Relaxed structures: R3m InSe(0001) on P-6c2 BaTiSi3O9(0001)

6 cells of InSe(0001) on 2 of BaTiSi3O9(0001), with [10-10] along [11-20]; the film is strained by −4.8% and −4.8% in the plane and +3.1% along its normal. The learned potential PET-MAD placed the film on the substrate, for up to three pairs of terminations. DFT then relaxed up to 6 Å on each side of the interface, with the rest of the substrate held and the rest of the film rigid, and the same atoms of each slab alone.

The interface (8 Ba, 36 In, 72 O, 36 Se, 24 Si and 8 Ti atoms), relaxed in r2SCAN+rVV10:
184
Lattice="6.6303 0 0 0 11.4841 0 0 0 57.6" pbc="T T F"
O 3.554 8.343 6.69
O 2.045 10.373 6.725
O 0.814 4.383 6.757
O 0.05 8.93 6.945
O 4.035 0.844 7.111
O 5.469 6.7 7.096
O 1.56 1.617 7.181
O 3.432 3.437 7.228
Si 1.844 8.667 7.22
O 1.502 6.851 7.346
Si 5.13 8.36 7.28
Si 2.491 0.216 7.49
Si 1.742 3.242 7.502
Si 0.216 5.853 7.473
Si 4.442 2.274 7.68
O 5.651 2.464 8.621
O 2.113 8.742 8.841
O 4.833 9.119 8.753
O 6.265 5.265 8.882
O 1.713 3.599 9.056
O 2.567 11.393 9.062
Ba 3.454 5.965 9.491
Ti 3.322 9.61 9.942
Ba 0.005 11.218 9.877
Ti 0.069 3.872 10.092
O 5.024 3.901 11.028
O 0.674 2.356 11.096
O 0.936 5.13 11.125
O 4.02 8.14 11.064
O 1.758 9.71 11.142
O 4.236 10.914 11.07
Si 3.813 0.252 12.402
O 2.268 0.796 12.402
O 4.807 1.566 12.402
Si 1.627 2.313 12.402
Si 4.505 3.176 12.402
O 2.871 3.38 12.402
Si 0.498 5.994 12.402
O 5.583 6.538 12.402
O 1.492 7.308 12.402
Si 4.942 8.056 12.402
Si 1.19 8.918 12.402
O 6.186 9.122 12.402
O 0.747 2.409 13.744
O 5.028 3.89 13.744
O 0.855 5.185 13.744
O 4.062 8.151 13.744
O 1.713 9.633 13.744
O 4.171 10.927 13.744
Ba 0 0 14.848
Ti 0 3.828 14.848
Ba 3.315 5.742 14.848
Ti 3.315 9.57 14.848
O 5.883 2.409 15.952
O 1.603 3.89 15.952
O 5.775 5.185 15.952
O 2.568 8.151 15.952
O 4.918 9.633 15.952
O 2.46 10.927 15.952
Si 2.817 0.252 17.294
O 4.362 0.796 17.294
O 1.823 1.566 17.294
Si 5.003 2.313 17.294
Si 2.125 3.176 17.294
O 3.76 3.38 17.294
Si 6.132 5.994 17.294
O 1.047 6.538 17.294
O 5.138 7.308 17.294
Si 1.688 8.056 17.294
Si 5.44 8.918 17.294
O 0.445 9.122 17.294
O 5.883 2.409 18.636
O 1.603 3.89 18.636
O 5.775 5.185 18.636
O 2.568 8.151 18.636
O 4.918 9.633 18.636
O 2.46 10.927 18.636
Ba 0 0 19.74
Ti 0 3.828 19.74
Ba 3.315 5.742 19.74
Ti 3.315 9.57 19.74
O 0.738 2.329 20.724
O 4.063 8.088 20.8
O 5.101 3.955 20.892
O 0.914 5.13 20.894
O 1.74 9.658 20.875
O 4.165 10.876 20.935
O 2.845 3.371 21.92
O 4.816 1.611 22.126
Si 1.589 2.348 22.088
Si 4.448 3.213 22.15
Si 4.989 7.954 22.095
O 6.155 9.09 22.081
Si 3.816 0.324 22.195
O 2.265 0.825 22.214
Si 0.601 5.957 22.241
O 5.665 6.479 22.17
O 1.52 7.331 22.157
Si 1.144 8.916 22.163
O 0.698 2.556 23.378
O 4.129 8.07 23.47
O 4.744 3.868 23.585
O 0.987 5.244 23.623
O 1.574 9.611 23.573
O 4.181 11.128 23.646
Ti 3.321 9.554 24.254
Ba 6.609 0.561 24.738
Ti 6.331 4.051 24.665
Ba 3.399 5.882 24.888
O 5.646 5.36 25.599
O 6.418 2.714 25.809
O 3.332 9.278 25.885
Se 4.557 3.451 28.015
Se 1.307 5.357 27.998
Se 1.232 9.178 28.035
Se 4.636 11.132 28.04
Se 1.334 1.462 28.072
Se 4.584 7.244 28.056
In 0.164 3.42 29.317
In 3.478 9.192 29.347
In 3.537 1.546 29.448
In 3.481 5.329 29.447
In 0.172 7.246 29.405
In 0.182 11.073 29.467
In 0.177 3.438 32.145
In 3.496 1.52 32.199
In 3.49 5.351 32.199
In 0.178 7.258 32.184
In 3.492 9.183 32.154
In 0.176 11.091 32.21
Se 1.282 1.522 33.557
Se 4.598 3.436 33.557
Se 1.282 5.35 33.557
Se 4.598 7.264 33.557
Se 1.282 9.178 33.557
Se 4.598 11.092 33.557
Se 5.703 1.527 36.727
Se 2.388 3.441 36.727
Se 5.703 5.355 36.727
Se 2.388 7.269 36.727
Se 5.703 9.183 36.727
Se 2.388 11.097 36.727
In 1.283 1.526 38.1
In 4.598 3.44 38.1
In 1.283 5.354 38.1
In 4.598 7.268 38.1
In 1.283 9.182 38.1
In 4.598 11.096 38.1
In 1.282 1.521 40.872
In 4.597 3.435 40.872
In 1.282 5.349 40.872
In 4.597 7.263 40.872
In 1.282 9.177 40.872
In 4.597 11.091 40.872
Se 5.703 1.522 42.247
Se 2.388 3.436 42.247
Se 5.703 5.35 42.247
Se 2.388 7.264 42.247
Se 5.703 9.178 42.247
Se 2.388 11.092 42.247
Se 3.493 1.527 45.418
Se 0.178 3.441 45.418
Se 3.493 5.355 45.418
Se 0.178 7.269 45.418
Se 3.493 9.183 45.418
Se 0.178 11.097 45.418
In 5.703 1.526 46.79
In 2.388 3.44 46.79
In 5.703 5.354 46.79
In 2.388 7.268 46.79
In 5.703 9.182 46.79
In 2.388 11.096 46.79
In 5.712 1.522 49.562
In 2.397 3.437 49.562
In 5.712 5.351 49.562
In 2.397 7.265 49.562
In 5.712 9.179 49.562
In 2.397 11.093 49.562
Se 3.503 1.522 50.936
Se 0.188 3.436 50.936
Se 3.503 5.35 50.936
Se 0.188 7.264 50.936
Se 3.503 9.178 50.936
Se 0.188 11.092 50.936

The strained slab of R3m InSe(0001) alone (36 In and 36 Se atoms), relaxed in r2SCAN+rVV10:
72
Lattice="6.6303 0 0 0 11.4841 0 0 0 36" pbc="T T F"
Se 1.292 1.523 6.554
Se 4.608 3.436 6.553
Se 1.293 5.349 6.553
Se 4.609 7.263 6.554
Se 1.293 9.178 6.555
Se 4.608 11.093 6.555
In 3.502 1.522 7.929
In 0.187 3.436 7.929
In 3.502 5.349 7.929
In 0.188 7.262 7.929
In 3.503 9.177 7.929
In 0.187 11.092 7.929
In 3.494 1.525 10.698
In 0.179 3.439 10.698
In 3.494 5.353 10.698
In 0.179 7.267 10.698
In 3.494 9.181 10.698
In 0.178 11.095 10.698
Se 1.283 1.526 12.068
Se 4.598 3.44 12.068
Se 1.283 5.354 12.068
Se 4.598 7.268 12.068
Se 1.283 9.182 12.068
Se 4.598 11.096 12.068
Se 5.704 1.531 15.238
Se 2.389 3.445 15.238
Se 5.704 5.359 15.238
Se 2.389 7.273 15.238
Se 5.704 9.187 15.238
Se 2.389 11.101 15.238
In 1.284 1.53 16.611
In 4.599 3.444 16.611
In 1.284 5.358 16.611
In 4.599 7.272 16.611
In 1.284 9.186 16.611
In 4.599 11.1 16.611
In 1.283 1.525 19.383
In 4.598 3.439 19.383
In 1.283 5.353 19.383
In 4.598 7.267 19.383
In 1.283 9.181 19.383
In 4.598 11.095 19.383
Se 5.703 1.526 20.758
Se 2.388 3.44 20.758
Se 5.703 5.354 20.758
Se 2.388 7.268 20.758
Se 5.703 9.182 20.758
Se 2.388 11.096 20.758
Se 3.494 1.531 23.928
Se 0.179 3.445 23.928
Se 3.494 5.359 23.928
Se 0.179 7.273 23.928
Se 3.494 9.187 23.928
Se 0.179 11.101 23.928
In 5.704 1.53 25.301
In 2.389 3.444 25.301
In 5.704 5.358 25.301
In 2.389 7.272 25.301
In 5.704 9.186 25.301
In 2.389 11.1 25.301
In 5.713 1.526 28.073
In 2.398 3.441 28.073
In 5.713 5.355 28.073
In 2.398 7.269 28.073
In 5.713 9.183 28.073
In 2.398 11.097 28.073
Se 3.504 1.526 29.447
Se 0.189 3.44 29.447
Se 3.504 5.354 29.447
Se 0.189 7.268 29.447
Se 3.504 9.182 29.447
Se 0.189 11.096 29.447

The interface (8 Ba, 36 In, 72 O, 36 Se, 24 Si and 8 Ti atoms), relaxed in r2SCAN+rVV10:
184
Lattice="6.6303 0 0 0 11.4841 0 0 0 60.48" pbc="T T F"
O 3.287 9.592 7.804
O 6.511 2.586 7.901
O 5.566 5.208 8.088
Ti 6.35 3.944 9.007
Ba 0.018 0.508 9.067
Ba 3.499 5.801 9.093
Ti 3.304 9.646 9.447
O 0.952 5.213 10.059
O 4.174 11.181 10.12
O 4.8 3.751 10.158
O 4.162 8.155 10.199
O 1.562 9.628 10.154
O 0.729 2.524 10.361
Si 0.567 5.941 11.435
O 5.629 6.492 11.468
O 1.503 7.313 11.512
Si 3.819 0.321 11.588
O 2.272 0.823 11.594
Si 4.476 3.18 11.617
Si 4.982 7.986 11.596
Si 1.152 8.904 11.554
O 4.835 1.585 11.734
Si 1.607 2.352 11.662
O 6.168 9.096 11.667
O 2.867 3.378 11.803
O 0.883 5.139 12.803
O 1.754 9.635 12.847
O 4.175 10.841 12.817
O 5.099 3.976 12.855
O 4.054 8.08 12.896
O 0.744 2.346 13.018
Ba 0 0 13.995
Ti 0 3.828 13.995
Ba 3.315 5.742 13.995
Ti 3.315 9.57 13.995
O 5.883 2.409 15.099
O 1.603 3.89 15.099
O 5.775 5.185 15.099
O 2.568 8.151 15.099
O 4.918 9.633 15.099
O 2.46 10.927 15.099
Si 2.817 0.252 16.441
O 4.362 0.796 16.441
O 1.823 1.566 16.441
Si 5.003 2.313 16.441
Si 2.125 3.176 16.441
O 3.76 3.38 16.441
Si 6.132 5.994 16.441
O 1.047 6.538 16.441
O 5.138 7.308 16.441
Si 1.688 8.056 16.441
Si 5.44 8.918 16.441
O 0.445 9.122 16.441
O 5.883 2.409 17.783
O 1.603 3.89 17.783
O 5.775 5.185 17.783
O 2.568 8.151 17.783
O 4.918 9.633 17.783
O 2.46 10.927 17.783
Ba 0 0 18.887
Ti 0 3.828 18.887
Ba 3.315 5.742 18.887
Ti 3.315 9.57 18.887
O 0.747 2.409 19.991
O 5.028 3.89 19.991
O 0.855 5.185 19.991
O 4.062 8.151 19.991
O 1.713 9.633 19.991
O 4.171 10.927 19.991
Si 3.813 0.252 21.333
O 2.268 0.796 21.333
O 4.807 1.566 21.333
Si 1.627 2.313 21.333
Si 4.505 3.176 21.333
O 2.871 3.38 21.333
Si 0.498 5.994 21.333
O 5.583 6.538 21.333
O 1.492 7.308 21.333
Si 4.942 8.056 21.333
Si 1.19 8.918 21.333
O 6.186 9.122 21.333
O 0.678 2.346 22.645
O 0.949 5.119 22.6
O 1.746 9.698 22.612
O 5.035 3.893 22.706
O 4.028 8.144 22.674
O 4.237 10.916 22.662
Ti 0.082 3.872 23.638
Ti 3.313 9.619 23.791
Ba 6.628 11.265 23.86
Ba 3.508 5.944 24.242
O 1.735 3.612 24.669
O 2.579 11.369 24.668
O 6.31 5.316 24.804
O 2.135 8.72 24.907
O 4.839 9.166 24.975
O 5.644 2.535 25.191
Si 2.492 0.229 26.236
Si 4.457 2.32 26.162
Si 1.73 3.247 26.223
Si 0.231 5.877 26.236
O 1.513 6.87 26.448
Si 5.142 8.388 26.42
O 1.536 1.614 26.486
Si 1.85 8.672 26.527
O 4.023 0.856 26.627
O 3.394 3.452 26.575
O 5.465 6.727 26.553
O 0.052 8.943 26.794
O 0.772 4.393 26.941
O 2.041 10.384 27.012
O 3.59 8.381 27.059
Se 5.338 2.76 29.701
Se 5.328 10.412 29.723
Se 2.024 0.862 29.785
Se 2.049 4.683 29.796
Se 5.332 6.59 29.781
Se 1.995 8.492 29.794
In 6.42 0.836 31.111
In 3.148 2.764 31.145
In 6.446 4.67 31.12
In 6.419 8.518 31.144
In 3.136 10.415 31.12
In 3.132 6.599 31.16
In 6.435 0.85 33.902
In 3.13 2.762 33.916
In 6.436 4.671 33.904
In 3.124 6.593 33.919
In 6.435 8.507 33.912
In 3.124 10.416 33.902
Se 2.018 0.848 35.284
Se 5.333 2.762 35.284
Se 2.018 4.676 35.284
Se 5.333 6.59 35.284
Se 2.018 8.504 35.284
Se 5.333 10.418 35.284
Se 4.228 0.853 38.454
Se 0.912 2.767 38.454
Se 4.228 4.681 38.454
Se 0.912 6.595 38.454
Se 4.228 8.509 38.454
Se 0.912 10.423 38.454
In 2.018 0.852 39.827
In 5.333 2.767 39.827
In 2.018 4.681 39.827
In 5.333 6.595 39.827
In 2.018 8.508 39.827
In 5.333 10.423 39.827
In 2.018 0.848 42.599
In 5.334 2.762 42.599
In 2.018 4.676 42.599
In 5.334 6.59 42.599
In 2.018 8.504 42.599
In 5.334 10.418 42.599
Se 4.228 0.848 43.974
Se 0.913 2.762 43.974
Se 4.228 4.676 43.974
Se 0.913 6.59 43.974
Se 4.228 8.504 43.974
Se 0.913 10.418 43.974
Se 6.438 0.853 47.144
Se 3.123 2.767 47.144
Se 6.438 4.681 47.144
Se 3.123 6.595 47.144
Se 6.438 8.509 47.144
Se 3.123 10.423 47.144
In 4.228 0.852 48.517
In 0.913 2.767 48.517
In 4.228 4.681 48.517
In 0.913 6.595 48.517
In 4.228 8.508 48.517
In 0.913 10.423 48.517
In 4.219 0.849 51.288
In 0.904 2.763 51.288
In 4.219 4.677 51.288
In 0.904 6.591 51.288
In 4.219 8.505 51.288
In 0.904 10.419 51.288
Se 6.428 0.848 52.663
Se 3.113 2.762 52.663
Se 6.428 4.676 52.663
Se 3.113 6.59 52.663
Se 6.428 8.504 52.663
Se 3.113 10.418 52.663
